Relaxed structures: monolayer WSi2N4 on Ta(100)

The learned potential PET-MAD placed the sheet on the contact. DFT then relaxed the sheet and the contact's outer planes.

The sheet on a slab of the contact (N60Si30Ta50W15), relaxed in r2SCAN+rVV10:
155
Lattice="-2.8919 10.0177 0 -10.1215 -2.5044 0 0 0 29.7769" pbc="T T F"
Ta -7.374 -0.751 6.885
Ta 0 0 6.885
Ta -4.627 1.002 6.885
Ta -9.254 2.003 6.885
Ta -1.88 2.755 6.885
Ta -6.507 3.757 6.885
Ta -11.134 4.758 6.885
Ta -3.759 5.51 6.885
Ta -8.386 6.511 6.885
Ta -5.639 8.265 6.885
Ta -5.061 -1.252 8.316
Ta -9.688 -0.25 8.316
Ta -2.313 0.501 8.316
Ta -6.94 1.503 8.316
Ta -4.193 3.256 8.316
Ta -8.82 4.258 8.316
Ta -1.446 5.009 8.316
Ta -6.073 6.011 8.316
Ta -10.7 7.012 8.316
Ta -3.326 7.764 8.316
Ta -7.374 -0.751 9.985
Ta 0 0 9.985
Ta -4.627 1.002 9.985
Ta -9.254 2.003 9.985
Ta -1.88 2.755 9.985
Ta -6.507 3.757 9.985
Ta -11.134 4.758 9.985
Ta -3.759 5.51 9.985
Ta -8.386 6.511 9.985
Ta -5.639 8.265 9.985
Ta -6.948 1.466 11.635
Ta -4.148 3.226 11.633
Ta -8.837 4.282 11.625
Ta -9.683 -0.223 11.675
Ta -2.31 0.501 11.694
Ta -11.566 2.521 11.676
Ta -6.087 6.011 11.653
Ta -10.691 7.033 11.667
Ta -3.328 7.765 11.7
Ta -7.969 8.748 11.67
Ta -6.517 3.67 13.023
Ta -10.049 -2.481 13.098
Ta -7.416 -0.696 13.145
Ta -4.665 0.961 13.104
Ta -1.827 2.763 13.104
Ta -11.096 4.816 13.13
Ta -3.805 5.456 13.07
Ta -5.693 8.234 13.08
Ta -9.251 2.144 13.164
Ta -8.413 6.48 13.152
Si -7.885 3.413 15.174
N -9.399 2.529 15.728
N -7.889 0.053 15.84
N -10.812 5.058 15.828
N -7.92 5.138 15.777
N -10.826 0.066 15.895
N -5.005 0.094 15.866
N -6.419 2.579 15.861
N -3.557 2.567 15.934
N -5.001 5.073 15.893
N -2.149 5.075 15.94
N -12.269 7.576 15.857
N -9.349 7.573 15.878
N -6.443 7.592 15.867
N -2.124 0.051 15.954
N -3.583 7.565 15.96
Si -7.906 -1.613 16.393
Si -9.345 0.913 16.376
Si -6.463 0.949 16.399
Si -3.562 0.906 16.436
Si -0.693 0.906 16.425
Si -10.781 3.38 16.387
Si -5.032 3.402 16.428
Si -2.133 3.412 16.449
Si -12.256 5.897 16.4
Si -9.342 5.882 16.4
Si -6.477 5.888 16.384
Si -7.901 8.427 16.38
Si -3.576 5.905 16.461
Si -5.013 8.409 16.454
N -7.911 -1.606 18.11
N -9.343 0.912 18.098
N -6.461 0.91 18.116
N -0.672 0.903 18.14
N -10.777 3.403 18.108
N -5.013 3.41 18.145
N -12.235 5.912 18.122
N -9.354 5.898 18.111
N -6.464 5.906 18.11
N -7.899 8.425 18.108
N -3.57 0.9 18.152
N -7.905 3.41 18.187
N -2.124 3.404 18.159
N -3.575 5.902 18.167
N -5.021 8.408 18.162
W -9.346 -0.764 19.376
W -6.461 -0.766 19.369
W -3.571 -0.768 19.394
W -10.79 1.738 19.38
W -5.017 1.739 19.391
W -2.12 1.735 19.399
W -7.904 1.768 19.374
W -9.324 4.225 19.378
W -6.486 4.228 19.384
W -3.569 4.24 19.408
W -10.795 6.743 19.375
W -7.907 6.745 19.368
W -5.018 6.74 19.399
W -2.114 6.744 19.384
W -3.564 9.248 19.39
N -7.903 -1.603 20.623
N -9.348 0.905 20.625
N -6.462 0.901 20.628
N -3.569 0.901 20.644
N -0.667 0.902 20.638
N -10.79 3.402 20.629
N -5.02 3.403 20.644
N -2.113 3.406 20.646
N -12.237 5.911 20.632
N -9.347 5.912 20.623
N -6.472 5.912 20.632
N -3.562 5.914 20.647
N -7.912 8.414 20.627
N -5.013 8.415 20.644
N -7.906 3.405 20.664
Si -7.903 -1.602 22.36
Si -9.349 0.903 22.36
Si -6.46 0.903 22.362
Si -3.567 0.903 22.379
Si -0.672 0.903 22.374
Si -10.794 3.405 22.364
Si -7.905 3.405 22.391
Si -5.015 3.406 22.375
Si -2.119 3.407 22.38
Si -12.239 5.91 22.369
Si -9.349 5.91 22.357
Si -6.462 5.911 22.366
Si -3.566 5.912 22.38
Si -7.906 8.415 22.364
Si -5.012 8.416 22.379
N -10.792 0.067 22.865
N -7.905 0.065 22.854
N -5.014 0.066 22.86
N -2.118 0.07 22.868
N -9.354 2.567 22.87
N -6.457 2.567 22.876
N -3.566 2.573 22.871
N -10.794 5.075 22.854
N -7.907 5.08 22.871
N -5.015 5.079 22.865
N -2.119 5.078 22.868
N -12.238 7.58 22.858
N -9.351 7.58 22.853
N -6.461 7.582 22.861
N -3.564 7.584 22.868

The sheet on a slab of the contact (N60Si30Ta60W15), relaxed in r2SCAN+rVV10:
165
Lattice="-2.8919 10.0177 0 -10.1215 -2.5044 0 0 0 31.4566" pbc="T T F"
Ta -5.061 -1.252 6.895
Ta -9.688 -0.25 6.895
Ta -2.313 0.501 6.895
Ta -6.94 1.503 6.895
Ta -4.193 3.256 6.895
Ta -8.82 4.258 6.895
Ta -1.446 5.009 6.895
Ta -6.073 6.011 6.895
Ta -10.7 7.012 6.895
Ta -3.326 7.764 6.895
Ta -7.374 -0.751 8.349
Ta 0 0 8.349
Ta -4.627 1.002 8.349
Ta -9.254 2.003 8.349
Ta -1.88 2.755 8.349
Ta -6.507 3.757 8.349
Ta -11.134 4.758 8.349
Ta -3.759 5.51 8.349
Ta -8.386 6.511 8.349
Ta -5.639 8.265 8.349
Ta -5.061 -1.252 9.979
Ta -9.688 -0.25 9.979
Ta -2.313 0.501 9.979
Ta -6.94 1.503 9.979
Ta -4.193 3.256 9.979
Ta -8.82 4.258 9.979
Ta -1.446 5.009 9.979
Ta -6.073 6.011 9.979
Ta -10.7 7.012 9.979
Ta -3.326 7.764 9.979
Ta -7.374 -0.751 11.699
Ta 0 0 11.699
Ta -4.627 1.002 11.699
Ta -9.254 2.003 11.699
Ta -1.88 2.755 11.699
Ta -6.507 3.757 11.699
Ta -11.134 4.758 11.699
Ta -3.759 5.51 11.699
Ta -8.386 6.511 11.699
Ta -5.639 8.265 11.699
Ta -9.685 -0.232 13.344
Ta -6.951 1.468 13.304
Ta -11.567 2.517 13.343
Ta -4.163 3.232 13.314
Ta -8.841 4.275 13.299
Ta -6.09 6.014 13.326
Ta -10.696 7.029 13.337
Ta -7.968 8.748 13.347
Ta -2.307 0.501 13.359
Ta -3.327 7.771 13.359
Ta -6.546 3.682 14.713
Ta -7.427 -0.702 14.836
Ta -4.659 0.967 14.784
Ta -9.256 2.112 14.841
Ta -1.828 2.757 14.797
Ta -11.099 4.799 14.824
Ta -3.79 5.478 14.752
Ta -8.434 6.486 14.837
Ta -12.934 7.526 14.799
Ta -5.682 8.242 14.772
Si -7.905 3.26 16.875
N -9.431 2.375 17.415
N -7.922 -0.103 17.523
N -10.846 4.906 17.512
N -7.946 4.975 17.49
N -12.308 7.422 17.539
N -5.044 -0.067 17.574
N -2.164 -0.114 17.636
N -6.455 2.417 17.564
N -3.597 2.404 17.62
N -0.742 2.413 17.58
N -5.042 4.913 17.591
N -2.185 4.912 17.626
N -9.378 7.413 17.564
N -6.483 7.433 17.571
N -3.621 7.4 17.642
Si -7.94 -1.771 18.074
Si -3.6 0.743 18.129
Si -0.733 0.747 18.11
Si -9.381 0.758 18.059
Si -6.499 0.789 18.099
Si -10.815 3.223 18.07
Si -5.069 3.243 18.124
Si -2.172 3.25 18.139
Si -12.294 5.74 18.084
Si -9.372 5.722 18.089
Si -6.512 5.731 18.089
Si -5.051 8.245 18.146
Si -7.937 8.268 18.082
Si -3.614 5.741 18.152
N -7.946 -1.765 19.794
N -6.499 0.749 19.813
N -3.605 0.739 19.844
N -0.712 0.742 19.825
N -9.379 0.753 19.783
N -10.814 3.244 19.793
N -5.049 3.249 19.84
N -2.163 3.242 19.847
N -9.39 5.739 19.802
N -6.499 5.747 19.812
N -12.274 5.752 19.806
N -7.937 8.263 19.807
N -7.941 3.249 19.881
N -3.612 5.741 19.857
N -5.057 8.246 19.853
W -9.383 -0.924 21.061
W -6.499 -0.927 21.062
W -10.827 1.578 21.067
W -7.942 1.607 21.066
W -5.054 1.578 21.084
W -2.156 1.575 21.089
W -9.361 4.065 21.067
W -6.523 4.067 21.079
W -3.605 4.079 21.099
W -10.833 6.583 21.062
W -7.945 6.585 21.063
W -5.054 6.579 21.093
W -2.151 6.585 21.072
W -6.5 9.089 21.087
W -3.601 9.088 21.079
N -7.942 -1.764 22.311
N -9.386 0.743 22.313
N -6.5 0.74 22.321
N -3.605 0.741 22.337
N -0.703 0.742 22.326
N -10.828 3.242 22.317
N -5.056 3.242 22.337
N -2.149 3.245 22.335
N -12.274 5.75 22.32
N -9.387 5.751 22.314
N -6.509 5.751 22.327
N -3.597 5.754 22.338
N -7.95 8.253 22.321
N -5.049 8.256 22.336
N -7.945 3.245 22.357
Si -7.941 -1.763 24.049
Si -9.387 0.741 24.049
Si -9.387 5.749 24.048
Si -6.497 0.742 24.054
Si -3.604 0.742 24.072
Si -0.709 0.742 24.063
Si -10.832 3.243 24.052
Si -7.943 3.245 24.083
Si -5.053 3.245 24.068
Si -2.155 3.246 24.07
Si -12.277 5.749 24.057
Si -6.5 5.75 24.06
Si -3.603 5.75 24.071
Si -7.944 8.255 24.057
Si -5.049 8.256 24.071
N -7.943 -0.096 24.543
N -10.832 4.913 24.543
N -12.276 7.418 24.547
N -9.39 7.419 24.544
N -5.052 -0.095 24.553
N -2.155 -0.091 24.56
N -9.392 2.406 24.56
N -6.495 2.406 24.568
N -3.603 2.412 24.563
N -0.708 2.409 24.554
N -7.945 4.919 24.563
N -5.052 4.918 24.558
N -2.156 4.916 24.558
N -6.498 7.422 24.555
N -3.601 7.422 24.559
